Relaxed structures from a DFT study of the fcc Rh(111) / 7.1 Si atoms per nm² / fcc Rh(111) junction

They can include metastable forms and reference structures, such as a clean host or a free molecule. Learned potentials proposed many of the starting structures, and made any amorphous part.

The stack (86 Rh and 4 Si atoms), relaxed in r2SCAN under constraints:
90
Lattice="8.0623 0 0 -4.0312 6.9822 0 0 0 33" pbc="T T F"
Rh 0 1.552 6.5
Rh 2.687 1.552 6.5
Rh 5.375 1.552 6.5
Rh -1.344 3.879 6.5
Rh 1.344 3.879 6.5
Rh 4.031 3.879 6.5
Rh -2.687 6.206 6.5
Rh 0 6.206 6.5
Rh 2.687 6.206 6.5
Rh 1.344 0.776 8.694
Rh 4.031 0.776 8.694
Rh 6.719 0.776 8.694
Rh 0 3.103 8.694
Rh 2.687 3.103 8.694
Rh 5.375 3.103 8.694
Rh -1.344 5.431 8.694
Rh 1.344 5.431 8.694
Rh 4.031 5.431 8.694
Rh 0.002 4.656 10.845
Rh 2.682 0.001 10.865
Rh -1.339 2.326 10.858
Rh 1.342 2.322 10.865
Rh 4.029 2.327 10.865
Rh -2.687 4.661 10.859
Rh 2.684 4.661 10.852
Rh 1.347 6.976 10.851
Rh 4.029 6.981 10.872
Rh 5.377 1.553 13.038
Rh -1.341 3.879 13.029
Rh 1.344 3.868 13.036
Rh 4.035 3.878 13.04
Rh -0.008 6.21 13.033
Rh 0.015 1.526 13.104
Rh 2.693 1.554 13.08
Rh -2.701 6.232 13.104
Rh 2.705 6.215 13.081
Rh -1.329 2.331 15.225
Rh -2.676 4.667 15.224
Rh 0.002 4.657 15.183
Rh 2.673 4.66 15.222
Rh 1.339 6.968 15.222
Rh 4.047 2.337 15.298
Rh 2.647 0.03 15.363
Rh 1.348 2.282 15.361
Rh 4.01 6.971 15.75
Rh 5.482 1.481 17.391
Si 2.958 1.709 17.403
Si -0.063 1.771 17.418
Rh -1.321 3.891 17.383
Rh 1.345 3.868 17.391
Rh 4.025 4.006 17.392
Si -2.529 6.038 17.417
Si 2.472 6.081 17.421
Rh -0.012 6.213 17.391
Rh 4.027 6.974 19.119
Rh 2.673 0.025 19.458
Rh 1.366 2.294 19.452
Rh 4.063 2.34 19.505
Rh -1.322 2.337 19.57
Rh -2.665 4.66 19.573
Rh 0.009 4.656 19.611
Rh 2.68 4.653 19.578
Rh 1.343 6.969 19.575
Rh 0.023 1.538 21.718
Rh 2.699 1.551 21.73
Rh -2.683 6.223 21.72
Rh 2.714 6.215 21.731
Rh 5.393 1.548 21.762
Rh -1.329 3.881 21.768
Rh 1.358 3.876 21.764
Rh 4.043 3.886 21.761
Rh 0.011 6.21 21.764
Rh 1.357 0.777 23.911
Rh 4.045 0.777 23.911
Rh 6.732 0.777 23.911
Rh 0.013 3.104 23.911
Rh 2.701 3.104 23.911
Rh 5.388 3.104 23.911
Rh -1.33 5.432 23.911
Rh 1.357 5.432 23.911
Rh 4.045 5.432 23.911
Rh 0.013 0.001 26.105
Rh 2.701 0.001 26.105
Rh 5.388 0.001 26.105
Rh -1.33 2.329 26.105
Rh 1.357 2.329 26.105
Rh 4.045 2.329 26.105
Rh -2.674 4.656 26.105
Rh 0.013 4.656 26.105
Rh 2.701 4.656 26.105

The stack (86 Rh and 4 Si atoms), relaxed in r2SCAN under constraints:
90
Lattice="8.0623 0 0 -4.0312 6.9822 0 0 0 33" pbc="T T F"
Rh 0 1.552 6.5
Rh 2.687 1.552 6.5
Rh 5.375 1.552 6.5
Rh -1.344 3.879 6.5
Rh 1.344 3.879 6.5
Rh 4.031 3.879 6.5
Rh -2.687 6.206 6.5
Rh 0 6.206 6.5
Rh 2.687 6.206 6.5
Rh 1.344 0.776 8.694
Rh 4.031 0.776 8.694
Rh 6.719 0.776 8.694
Rh 0 3.103 8.694
Rh 2.687 3.103 8.694
Rh 5.375 3.103 8.694
Rh -1.344 5.431 8.694
Rh 1.344 5.431 8.694
Rh 4.031 5.431 8.694
Rh 1.348 2.324 10.847
Rh 6.714 2.324 10.847
Rh -1.346 6.98 10.846
Rh 1.346 6.98 10.846
Rh 4.031 2.332 10.852
Rh 0 4.638 10.863
Rh 2.689 4.649 10.875
Rh 5.373 4.649 10.875
Rh 4.031 6.98 10.862
Rh 0 1.582 13.039
Rh 2.695 1.578 13.035
Rh 5.367 1.578 13.035
Rh 0 6.166 13.02
Rh -1.348 3.896 13.101
Rh 1.348 3.896 13.101
Rh 4.031 3.905 13.096
Rh -2.709 6.199 13.101
Rh 2.709 6.199 13.101
Si 0 0.102 15.085
Rh 2.75 0.059 15.119
Rh 5.313 0.059 15.119
Rh 1.328 2.259 15.268
Rh 6.735 2.259 15.268
Rh 4.031 2.377 15.255
Rh 0 4.698 15.418
Rh -2.712 4.84 15.502
Rh 2.711 4.84 15.502
Rh 1.309 0.194 17.257
Rh 6.753 0.194 17.257
Rh 4.031 0.343 17.356
Rh 0 2.925 17.427
Rh 2.676 2.909 17.43
Rh 5.386 2.909 17.429
Si -1.325 5.08 17.509
Si 1.325 5.08 17.509
Si 4.031 4.979 17.601
Rh 0 1.122 19.504
Rh 2.676 1.131 19.541
Rh 5.386 1.131 19.541
Rh -2.682 5.779 19.523
Rh 0 5.778 19.496
Rh 2.682 5.779 19.523
Rh -1.343 3.435 19.648
Rh 1.343 3.435 19.648
Rh 4.031 3.422 19.66
Rh 1.342 0.358 21.786
Rh 4.031 0.361 21.785
Rh 6.72 0.358 21.786
Rh 0 2.673 21.809
Rh 2.686 2.674 21.816
Rh 5.376 2.674 21.816
Rh -1.342 5.014 21.784
Rh 1.342 5.014 21.784
Rh 4.031 5.013 21.79
Rh 1.344 1.902 23.957
Rh 4.031 1.902 23.957
Rh 6.719 1.902 23.957
Rh 0 4.229 23.957
Rh 2.687 4.229 23.957
Rh 5.375 4.229 23.957
Rh -1.344 6.556 23.957
Rh 1.344 6.556 23.957
Rh 4.031 6.556 23.957
Rh 0 1.126 26.152
Rh 2.687 1.126 26.152
Rh 5.375 1.126 26.152
Rh -1.344 3.453 26.152
Rh 1.344 3.453 26.152
Rh 4.031 3.453 26.152
Rh -2.688 5.781 26.152
Rh 0 5.781 26.152
Rh 2.687 5.781 26.152

The stack (86 Rh and 4 Si atoms), relaxed in r2SCAN under constraints:
90
Lattice="8.0623 0 0 -4.0312 6.9822 0 0 0 33" pbc="T T F"
Rh 0 1.552 6.5
Rh 2.687 1.552 6.5
Rh 5.375 1.552 6.5
Rh -1.344 3.879 6.5
Rh 1.344 3.879 6.5
Rh 4.031 3.879 6.5
Rh -2.687 6.206 6.5
Rh 0 6.206 6.5
Rh 2.687 6.206 6.5
Rh 1.344 0.776 8.694
Rh 4.031 0.776 8.694
Rh 6.719 0.776 8.694
Rh 0 3.103 8.694
Rh 2.687 3.103 8.694
Rh 5.375 3.103 8.694
Rh -1.344 5.431 8.694
Rh 1.344 5.431 8.694
Rh 4.031 5.431 8.694
Rh 0.005 0.002 10.865
Rh 2.683 0.002 10.865
Rh 5.375 0 10.862
Rh -1.335 2.321 10.86
Rh 1.344 2.321 10.866
Rh 4.022 2.321 10.86
Rh -2.687 4.666 10.86
Rh 0 4.653 10.862
Rh 2.688 4.653 10.862
Rh 5.375 1.555 13.045
Rh -1.347 3.877 13.046
Rh 4.034 3.877 13.046
Rh 0.024 1.537 13.096
Rh 2.663 1.537 13.096
Rh 1.344 3.888 13.064
Rh -2.687 6.233 13.097
Rh 0.009 6.2 13.067
Rh 2.679 6.2 13.067
Rh 4.055 0.758 15.234
Rh 6.695 0.758 15.234
Rh 0.003 3.132 15.234
Rh 2.685 3.132 15.234
Rh 5.375 3.102 15.184
Rh -1.317 5.418 15.234
Rh 4.004 5.418 15.234
Si 1.344 5.428 15.281
Rh 1.344 0.775 15.666
Rh 5.375 1.572 17.416
Si -0.179 1.655 17.387
Si 2.866 1.655 17.387
Rh 1.344 3.819 17.396
Rh -1.362 3.867 17.415
Rh 4.049 3.867 17.415
Si -2.687 5.998 17.389
Rh -0.048 6.234 17.395
Rh 2.736 6.234 17.395
Rh 1.344 0.778 19.122
Rh 1.344 5.432 19.519
Rh 4.017 0.78 19.579
Rh 6.733 0.78 19.579
Rh 0.003 3.09 19.581
Rh 2.685 3.09 19.581
Rh 5.375 3.104 19.614
Rh -1.354 5.441 19.578
Rh 4.041 5.441 19.578
Rh 0.01 0.005 21.757
Rh 2.677 0.005 21.757
Rh -1.335 2.322 21.781
Rh 1.344 2.315 21.757
Rh 4.023 2.322 21.781
Rh -2.687 4.664 21.781
Rh 0.007 4.658 21.775
Rh 2.681 4.658 21.775
Rh 1.344 6.974 21.775
Rh 0 1.551 23.938
Rh 2.688 1.551 23.938
Rh 5.375 1.551 23.938
Rh -1.344 3.878 23.938
Rh 1.344 3.878 23.938
Rh 4.031 3.878 23.938
Rh -2.687 6.205 23.938
Rh 0 6.205 23.938
Rh 2.688 6.205 23.938
Rh 1.344 0.775 26.132
Rh 4.031 0.775 26.132
Rh 6.719 0.775 26.132
Rh 0 3.102 26.132
Rh 2.688 3.102 26.132
Rh 5.375 3.102 26.132
Rh -1.344 5.43 26.132
Rh 1.344 5.43 26.132
Rh 4.031 5.43 26.132

The stack (87 Rh and 4 Si atoms), relaxed in r2SCAN under constraints:
91
Lattice="8.0623 0 0 -4.0312 6.9822 0 0 0 33" pbc="T T F"
Rh 0 1.552 6.5
Rh 2.687 1.552 6.5
Rh 5.375 1.552 6.5
Rh -1.344 3.879 6.5
Rh 1.344 3.879 6.5
Rh 4.031 3.879 6.5
Rh -2.687 6.206 6.5
Rh 0 6.206 6.5
Rh 2.687 6.206 6.5
Rh 1.344 0.776 8.694
Rh 4.031 0.776 8.694
Rh 6.719 0.776 8.694
Rh 0 3.103 8.694
Rh 2.687 3.103 8.694
Rh 5.375 3.103 8.694
Rh -1.344 5.431 8.694
Rh 1.344 5.431 8.694
Rh 4.031 5.431 8.694
Rh 0 0.005 10.851
Rh 1.345 2.325 10.881
Rh 4.031 2.328 10.857
Rh 6.717 2.325 10.881
Rh -2.681 4.65 10.851
Rh 2.681 4.65 10.851
Rh 0 4.655 10.883
Rh -1.346 6.98 10.857
Rh 1.346 6.98 10.857
Rh 4.031 3.878 13.043
Rh -2.685 6.208 13.042
Rh 2.685 6.208 13.042
Rh 2.714 1.537 13.074
Rh 5.348 1.537 13.074
Rh 0 1.567 13.086
Rh -1.331 3.873 13.085
Rh 1.331 3.873 13.085
Rh 0 6.238 13.075
Rh 1.341 0.741 15.202
Rh 6.721 0.74 15.202
Rh 2.716 3.124 15.203
Rh 5.346 3.124 15.202
Rh -1.378 5.446 15.204
Rh 1.378 5.446 15.204
Rh 4.031 5.43 15.251
Rh 0 3.102 15.449
Rh 4.031 0.776 15.951
Rh 1.815 2.056 17.351
Rh 6.246 2.055 17.35
Rh 0 5.198 17.351
Rh 2.691 4.657 17.512
Rh 5.372 4.657 17.512
Rh 4.031 6.98 17.512
Si 4.031 2.592 17.788
Si -1.572 6.85 17.783
Si 1.572 6.85 17.785
Si -0.001 3.102 18.142
Rh 0 1.489 19.833
Rh 2.717 1.537 19.819
Rh 5.346 1.537 19.819
Rh -1.4 3.914 19.83
Rh 1.4 3.914 19.829
Rh 4.031 3.892 19.812
Rh -2.696 6.204 19.808
Rh 0 6.242 19.818
Rh 2.696 6.204 19.809
Rh 1.344 0.777 22.039
Rh 4.031 0.779 22.028
Rh 6.719 0.777 22.039
Rh 0 3.106 22.029
Rh 2.688 3.106 22.037
Rh 5.375 3.106 22.038
Rh -1.345 5.434 22.038
Rh 1.345 5.434 22.038
Rh 4.031 5.432 22.074
Rh 0 0.002 24.203
Rh 2.688 0.002 24.203
Rh 5.375 0.002 24.203
Rh -1.344 2.329 24.203
Rh 1.344 2.329 24.203
Rh 4.031 2.329 24.203
Rh -2.687 4.656 24.203
Rh 0 4.656 24.203
Rh 2.687 4.656 24.203
Rh 0 1.553 26.397
Rh 2.687 1.553 26.397
Rh 5.375 1.553 26.397
Rh -1.344 3.881 26.397
Rh 1.344 3.881 26.397
Rh 4.031 3.881 26.397
Rh -2.687 6.208 26.397
Rh 0 6.208 26.397
Rh 2.687 6.208 26.397

The stack (85 Rh and 4 Si atoms), relaxed in r2SCAN under constraints:
89
Lattice="8.0623 0 0 -4.0312 6.9822 0 0 0 33" pbc="T T F"
Rh 0 1.552 6.5
Rh 2.687 1.552 6.5
Rh 5.375 1.552 6.5
Rh -1.344 3.879 6.5
Rh 1.344 3.879 6.5
Rh 4.031 3.879 6.5
Rh -2.687 6.206 6.5
Rh 0 6.206 6.5
Rh 2.687 6.206 6.5
Rh 1.344 0.776 8.694
Rh 4.031 0.776 8.694
Rh 6.719 0.776 8.694
Rh 0 3.103 8.694
Rh 2.687 3.103 8.694
Rh 5.375 3.103 8.694
Rh -1.344 5.431 8.694
Rh 1.344 5.431 8.694
Rh 4.031 5.431 8.694
Rh 0.001 0.008 10.86
Rh 2.686 0.002 10.863
Rh -1.34 2.331 10.861
Rh 1.347 2.326 10.872
Rh 4.029 2.33 10.86
Rh 0.004 4.643 10.871
Rh 2.683 4.646 10.864
Rh 5.376 4.65 10.863
Rh 1.346 6.978 10.856
Rh 5.378 1.552 13.031
Rh -2.694 6.214 13.045
Rh -0.002 6.202 13.042
Rh 2.693 6.203 13.037
Rh 0.01 1.578 13.09
Rh 2.682 1.564 13.079
Rh -1.336 3.867 13.078
Rh 1.338 3.854 13.099
Rh 4.022 3.872 13.065
Rh 4.043 0.77 15.242
Rh 6.726 0.782 15.221
Rh 5.352 3.142 15.229
Rh -1.363 5.424 15.198
Rh 1.36 5.416 15.204
Rh 4.027 5.406 15.205
Rh 1.341 0.823 15.326
Rh 2.708 3.09 15.514
Rh -0.025 3.128 15.704
Rh 5.39 1.634 17.35
Rh -0.019 6.103 17.348
Rh 2.698 6.181 17.348
Si -0.094 1.327 17.356
Si 2.876 1.388 17.355
Si -1.733 3.961 17.357
Si 1.552 4.041 17.359
Rh -2.687 6.177 17.351
Rh -0.024 3.121 19.01
Rh 2.704 3.082 19.204
Rh 1.341 0.812 19.382
Rh 4.045 0.765 19.458
Rh 6.725 0.775 19.479
Rh 5.35 3.134 19.475
Rh -1.366 5.418 19.503
Rh 1.36 5.41 19.496
Rh 4.026 5.403 19.495
Rh 0.009 1.563 21.63
Rh 2.683 1.553 21.638
Rh -1.338 3.861 21.643
Rh 1.339 3.853 21.627
Rh 4.022 3.865 21.649
Rh 5.377 1.547 21.679
Rh -2.693 6.205 21.67
Rh -0.003 6.195 21.669
Rh 2.692 6.198 21.674
Rh 1.343 2.322 23.818
Rh 4.031 2.322 23.818
Rh 6.718 2.322 23.818
Rh 0 4.65 23.818
Rh 2.687 4.65 23.818
Rh 5.375 4.65 23.818
Rh -1.344 6.977 23.818
Rh 1.343 6.977 23.818
Rh 4.031 6.977 23.818
Rh 1.343 0.771 26.012
Rh 4.031 0.771 26.012
Rh 6.718 0.771 26.012
Rh 0 3.098 26.012
Rh 2.687 3.098 26.012
Rh 5.375 3.098 26.012
Rh -1.344 5.425 26.012
Rh 1.343 5.425 26.012
Rh 4.031 5.425 26.012

The stack (88 Rh and 4 Si atoms), relaxed in r2SCAN under constraints:
92
Lattice="8.0623 0 0 -4.0312 6.9822 0 0 0 33" pbc="T T F"
Rh 0 1.552 6.5
Rh 2.687 1.552 6.5
Rh 5.375 1.552 6.5
Rh -1.344 3.879 6.5
Rh 1.344 3.879 6.5
Rh 4.031 3.879 6.5
Rh -2.687 6.206 6.5
Rh 0 6.206 6.5
Rh 2.687 6.206 6.5
Rh 1.344 0.776 8.694
Rh 4.031 0.776 8.694
Rh 6.719 0.776 8.694
Rh 0 3.103 8.694
Rh 2.687 3.103 8.694
Rh 5.375 3.103 8.694
Rh -1.344 5.431 8.694
Rh 1.344 5.431 8.694
Rh 4.031 5.431 8.694
Rh 2.692 0 10.859
Rh 8.058 0 10.859
Rh 1.344 2.327 10.872
Rh 4.033 2.322 10.858
Rh 6.717 2.322 10.858
Rh -2.687 4.655 10.857
Rh 0.002 4.659 10.857
Rh 2.685 4.659 10.857
Rh 1.344 6.981 10.871
Rh 5.375 1.573 13.031
Rh -1.266 3.835 13.04
Rh 3.953 3.834 13.04
Rh -0.017 6.196 13.029
Rh 2.704 6.196 13.029
Rh -2.687 6.294 13.043
Rh -0.011 1.545 13.119
Rh 2.698 1.545 13.119
Rh 1.344 3.89 13.116
Si 5.375 4.649 14.701
Rh 1.344 6.981 15.117
Rh 1.344 0.734 15.301
Rh -0.04 3.128 15.299
Rh 2.727 3.128 15.299
Rh 5.375 2.65 15.731
Rh -0.956 5.657 15.725
Rh 3.643 5.657 15.725
Si 3.542 1.059 16.052
Si 7.207 1.059 16.052
Si 1.344 4.866 16.053
Rh 5.375 0 17.844
Rh 1.343 2.327 17.759
Rh -2.688 4.654 17.761
Rh -1.335 2.369 17.977
Rh 4.022 2.369 17.977
Rh -0.035 4.626 17.973
Rh 2.722 4.626 17.973
Rh -3.991 6.967 17.975
Rh -1.385 6.967 17.975
Rh 1.343 0.795 20.122
Rh 4.04 0.771 20.124
Rh 6.709 0.771 20.124
Rh 0.016 3.094 20.124
Rh 2.671 3.094 20.124
Rh 1.343 5.441 20.122
Rh 5.375 3.121 20.161
Rh -1.358 5.422 20.16
Rh 4.045 5.422 20.16
Rh -0.003 1.549 22.335
Rh 2.69 1.549 22.335
Rh 5.375 1.55 22.328
Rh -1.337 3.874 22.336
Rh 1.343 3.882 22.335
Rh 4.023 3.874 22.336
Rh -2.688 6.214 22.336
Rh 0 6.206 22.328
Rh 2.687 6.206 22.328
Rh -1.344 2.327 24.504
Rh 1.343 2.327 24.504
Rh 4.031 2.327 24.504
Rh -2.688 4.654 24.504
Rh 0 4.654 24.504
Rh 2.687 4.654 24.504
Rh -4.031 6.981 24.504
Rh -1.344 6.981 24.504
Rh 1.343 6.981 24.504
Rh 1.343 0.775 26.698
Rh 4.031 0.775 26.698
Rh 6.718 0.775 26.698
Rh 0 3.102 26.698
Rh 2.687 3.102 26.698
Rh 5.375 3.102 26.698
Rh -1.344 5.43 26.698
Rh 1.343 5.43 26.698
Rh 4.031 5.43 26.698

One of the parted halves (42 Rh and 3 Si atoms), relaxed in r2SCAN with the first 18 atoms held:
45
Lattice="8.0623 0 0 -4.0312 6.9822 0 0 0 33" pbc="T T F"
Rh 0 1.552 6.5
Rh 2.687 1.552 6.5
Rh 5.375 1.552 6.5
Rh -1.344 3.879 6.5
Rh 1.344 3.879 6.5
Rh 4.031 3.879 6.5
Rh -2.687 6.206 6.5
Rh 0 6.206 6.5
Rh 2.687 6.206 6.5
Rh 1.344 0.776 8.694
Rh 4.031 0.776 8.694
Rh 6.719 0.776 8.694
Rh 0 3.103 8.694
Rh 2.687 3.103 8.694
Rh 5.375 3.103 8.694
Rh -1.344 5.431 8.694
Rh 1.344 5.431 8.694
Rh 4.031 5.431 8.694
Rh 2.693 0 10.863
Rh 5.375 0.003 10.875
Rh 8.058 0 10.863
Rh 1.344 2.34 10.857
Rh 4.037 2.322 10.874
Rh 6.713 2.321 10.875
Rh 0.012 4.646 10.857
Rh 2.676 4.646 10.857
Rh 5.375 4.649 10.864
Rh 0 1.559 13.043
Rh 2.689 1.559 13.044
Rh -1.334 3.868 13.044
Rh 4.023 3.868 13.044
Rh -2.687 6.203 13.03
Rh 0.009 6.198 13.043
Rh 2.679 6.198 13.044
Rh 1.344 3.875 13.204
Rh 5.376 1.546 13.375
Si 3.782 0.63 15.127
Si 6.967 0.628 15.128
Si 5.375 3.382 15.129
Rh 1.344 0.754 15.207
Rh -1.358 5.433 15.206
Rh 4.044 5.433 15.206
Rh -0.362 2.889 15.299
Rh 3.048 2.891 15.299
Rh 1.343 5.85 15.301

One of the parted halves (44 Rh and 1 Si atoms), relaxed in r2SCAN with the first 18 atoms held:
45
Lattice="8.0623 0 0 -4.0312 6.9822 0 0 0 33" pbc="T T F"
Rh 0 1.552 6.5
Rh 2.687 1.552 6.5
Rh 5.375 1.552 6.5
Rh -1.344 3.879 6.5
Rh 1.344 3.879 6.5
Rh 4.031 3.879 6.5
Rh -2.687 6.206 6.5
Rh 0 6.206 6.5
Rh 2.687 6.206 6.5
Rh 1.344 0.776 8.694
Rh 4.031 0.776 8.694
Rh 6.719 0.776 8.694
Rh 0 3.103 8.694
Rh 2.687 3.103 8.694
Rh 5.375 3.103 8.694
Rh -1.344 5.431 8.694
Rh 1.344 5.431 8.694
Rh 4.031 5.431 8.694
Rh 0.011 0.007 10.857
Rh 2.676 0.007 10.857
Rh 5.375 0.003 10.877
Rh -1.339 2.324 10.88
Rh 1.344 2.315 10.858
Rh 4.027 2.324 10.88
Rh -2.687 4.66 10.88
Rh -0.003 4.653 10.878
Rh 2.69 4.653 10.878
Rh 0.008 1.549 13.077
Rh 2.679 1.55 13.077
Rh 5.375 1.559 13.073
Rh -1.349 3.88 13.072
Rh 1.344 3.891 13.065
Rh 4.037 3.88 13.071
Rh -2.687 6.219 13.076
Rh 0.008 6.203 13.065
Rh 2.679 6.203 13.065
Si 1.343 5.435 15.072
Rh 1.344 0.779 15.225
Rh 4.053 0.753 15.231
Rh 6.696 0.752 15.23
Rh 0.011 3.144 15.23
Rh 2.677 3.144 15.23
Rh 5.375 3.105 15.226
Rh -1.313 5.427 15.23
Rh 4 5.427 15.23

One of the parted halves (42 Rh and 3 Si atoms), relaxed in r2SCAN with the first 18 atoms held:
45
Lattice="8.0623 0 0 -4.0312 6.9822 0 0 0 33" pbc="T T F"
Rh 1.341 2.27 23.945
Rh 4.029 2.27 23.945
Rh 6.716 2.27 23.945
Rh -0.003 4.597 23.945
Rh 2.685 4.597 23.945
Rh 5.372 4.597 23.945
Rh -1.346 6.925 23.945
Rh 1.341 6.925 23.945
Rh 4.029 6.925 23.945
Rh -0.003 1.494 26.14
Rh 2.685 1.494 26.14
Rh 5.372 1.494 26.14
Rh -1.346 3.822 26.14
Rh 1.341 3.822 26.14
Rh 4.029 3.822 26.14
Rh -2.69 6.149 26.14
Rh -0.003 6.149 26.14
Rh 2.685 6.149 26.14
Rh 0.986 2.063 17.31
Rh 4.39 2.062 17.308
Rh 2.687 5.01 17.306
Rh -0.001 4.599 17.422
Rh 5.376 4.598 17.422
Rh -1.344 6.924 17.42
Si -1.343 2.537 17.513
Si -3.8 6.79 17.513
Si 1.112 6.79 17.511
Rh 2.687 1.526 19.519
Rh 1.368 3.808 19.52
Rh 4.005 3.808 19.52
Rh -0.015 1.487 19.587
Rh 5.389 1.487 19.587
Rh -1.344 3.823 19.585
Rh -2.688 6.15 19.584
Rh 0 6.151 19.584
Rh 2.687 6.168 19.585
Rh 2.686 3.048 21.747
Rh 1.347 0.714 21.776
Rh 4.025 0.714 21.776
Rh 6.717 0.719 21.757
Rh -0.002 3.054 21.776
Rh 5.374 3.054 21.775
Rh -1.345 5.373 21.822
Rh 1.336 5.37 21.775
Rh 4.036 5.37 21.774

One of the parted halves (43 Rh and 2 Si atoms), relaxed in r2SCAN with the first 18 atoms held:
45
Lattice="8.0623 0 0 -4.0312 6.9822 0 0 0 33" pbc="T T F"
Rh 0 1.552 6.5
Rh 2.687 1.552 6.5
Rh 5.375 1.552 6.5
Rh -1.344 3.879 6.5
Rh 1.344 3.879 6.5
Rh 4.031 3.879 6.5
Rh -2.687 6.206 6.5
Rh 0 6.206 6.5
Rh 2.687 6.206 6.5
Rh 1.344 0.776 8.694
Rh 4.031 0.776 8.694
Rh 6.719 0.776 8.694
Rh 0 3.103 8.694
Rh 2.687 3.103 8.694
Rh 5.375 3.103 8.694
Rh -1.344 5.431 8.694
Rh 1.344 5.431 8.694
Rh 4.031 5.431 8.694
Rh 2.67 4.644 10.843
Rh 2.694 0.002 10.881
Rh -1.331 2.332 10.875
Rh 1.356 2.334 10.866
Rh 4.026 2.333 10.855
Rh 0.013 4.662 10.867
Rh 5.37 4.656 10.878
Rh 1.348 6.973 10.855
Rh 4.032 6.973 10.878
Rh 5.381 1.554 13.018
Rh -0.01 1.541 13.068
Rh 2.712 1.551 13.096
Rh -1.358 3.873 13.068
Rh 1.311 3.859 13.111
Rh 4.019 3.872 13.068
Rh -2.677 6.211 13.067
Rh 0.013 6.229 13.096
Rh 2.675 6.2 13.068
Si 6.831 0.641 15.106
Si 5.315 3.266 15.106
Rh 1.371 0.758 15.227
Rh 2.664 3.108 15.223
Rh 1.335 5.405 15.223
Rh 4.051 5.44 15.244
Rh -1.343 5.46 15.227
Rh 4.378 0.974 15.286
Rh -0.258 2.953 15.287

One of the parted halves (43 Rh and 2 Si atoms), relaxed in r2SCAN with the first 18 atoms held:
45
Lattice="8.0623 0 0 -4.0312 6.9822 0 0 0 33" pbc="T T F"
Rh 1.341 2.27 23.945
Rh 4.029 2.27 23.945
Rh 6.716 2.27 23.945
Rh -0.003 4.597 23.945
Rh 2.685 4.597 23.945
Rh 5.372 4.597 23.945
Rh -1.346 6.925 23.945
Rh 1.341 6.925 23.945
Rh 4.029 6.925 23.945
Rh -0.003 1.494 26.14
Rh 2.685 1.494 26.14
Rh 5.372 1.494 26.14
Rh -1.346 3.822 26.14
Rh 1.341 3.822 26.14
Rh 4.029 3.822 26.14
Rh -2.69 6.149 26.14
Rh -0.003 6.149 26.14
Rh 2.685 6.149 26.14
Rh 5.12 0.089 17.354
Rh 1.687 2.072 17.354
Rh -1.321 2.288 17.412
Rh -0.004 4.568 17.412
Rh 2.675 4.622 17.416
Rh 5.391 4.587 17.396
Rh 4.005 6.92 17.417
Si 4.142 2.404 17.534
Si -1.405 6.76 17.534
Rh 0.021 1.495 19.544
Rh 1.354 3.798 19.543
Rh 2.652 6.168 19.529
Rh 2.691 1.491 19.621
Rh 5.362 1.505 19.572
Rh -1.336 3.816 19.573
Rh 4.016 3.828 19.572
Rh -2.702 6.156 19.571
Rh -0.018 6.154 19.571
Rh 1.336 0.713 21.785
Rh 4.041 0.713 21.764
Rh 6.728 0.711 21.773
Rh 0.003 3.044 21.758
Rh 2.689 3.055 21.785
Rh 5.373 3.054 21.762
Rh -1.352 5.372 21.762
Rh 1.354 5.366 21.773
Rh 4.011 5.383 21.796

One of the parted halves (42 Rh and 3 Si atoms), relaxed in r2SCAN with the first 18 atoms held:
45
Lattice="8.0623 0 0 -4.0312 6.9822 0 0 0 33" pbc="T T F"
Rh 0 1.552 6.5
Rh 2.687 1.552 6.5
Rh 5.375 1.552 6.5
Rh -1.344 3.879 6.5
Rh 1.344 3.879 6.5
Rh 4.031 3.879 6.5
Rh -2.687 6.206 6.5
Rh 0 6.206 6.5
Rh 2.687 6.206 6.5
Rh 1.344 0.776 8.694
Rh 4.031 0.776 8.694
Rh 6.719 0.776 8.694
Rh 0 3.103 8.694
Rh 2.687 3.103 8.694
Rh 5.375 3.103 8.694
Rh -1.344 5.431 8.694
Rh 1.344 5.431 8.694
Rh 4.031 5.431 8.694
Rh -1.343 2.332 10.874
Rh 1.34 2.329 10.862
Rh 4.035 2.329 10.862
Rh -2.682 4.651 10.874
Rh -0.005 4.651 10.874
Rh 2.688 4.67 10.857
Rh -1.343 6.978 10.863
Rh 1.355 6.975 10.857
Rh 4.02 6.975 10.857
Rh -0.009 1.546 13.042
Rh 5.383 1.547 13.042
Rh 2.687 1.552 13.03
Rh 1.342 3.89 13.044
Rh 4.032 3.89 13.043
Rh -2.696 6.2 13.044
Rh 0.008 6.2 13.044
Rh 2.687 6.206 13.202
Rh -1.344 3.877 13.375
Si 0.248 2.964 15.129
Si 5.129 2.962 15.13
Si -1.342 5.717 15.13
Rh 1.358 0.785 15.207
Rh 4.018 0.786 15.207
Rh 2.688 3.088 15.207
Rh 6.719 1.199 15.299
Rh 0.984 5.224 15.299
Rh 4.394 5.222 15.299

One of the parted halves (44 Rh and 1 Si atoms), relaxed in r2SCAN with the first 18 atoms held:
45
Lattice="8.0623 0 0 -4.0312 6.9822 0 0 0 33" pbc="T T F"
Rh 1.341 2.27 23.945
Rh 4.029 2.27 23.945
Rh 6.716 2.27 23.945
Rh -0.003 4.597 23.945
Rh 2.685 4.597 23.945
Rh 5.372 4.597 23.945
Rh -1.346 6.925 23.945
Rh 1.341 6.925 23.945
Rh 4.029 6.925 23.945
Rh -0.003 1.494 26.14
Rh 2.685 1.494 26.14
Rh 5.372 1.494 26.14
Rh -1.346 3.822 26.14
Rh 1.341 3.822 26.14
Rh 4.029 3.822 26.14
Rh -2.69 6.149 26.14
Rh -0.003 6.149 26.14
Rh 2.685 6.149 26.14
Rh 4.038 2.235 17.41
Rh 6.706 2.234 17.41
Rh 1.341 2.267 17.414
Rh 0.021 4.621 17.41
Rh 2.663 4.62 17.41
Rh 5.373 4.596 17.415
Rh -1.31 6.93 17.409
Rh 3.993 6.929 17.409
Si 1.341 6.923 17.568
Rh 0.003 1.495 19.568
Rh 2.68 1.495 19.568
Rh 5.373 1.483 19.575
Rh -1.355 3.825 19.563
Rh 1.341 3.815 19.568
Rh 4.037 3.825 19.563
Rh -2.69 6.139 19.564
Rh 0.006 6.153 19.574
Rh 2.676 6.153 19.574
Rh 1.341 0.714 21.759
Rh 4.026 0.721 21.762
Rh 6.719 0.721 21.762
Rh -0.007 3.05 21.76
Rh 2.69 3.05 21.76
Rh 5.372 3.059 21.782
Rh -1.357 5.367 21.783
Rh 1.341 5.371 21.763
Rh 4.04 5.367 21.782
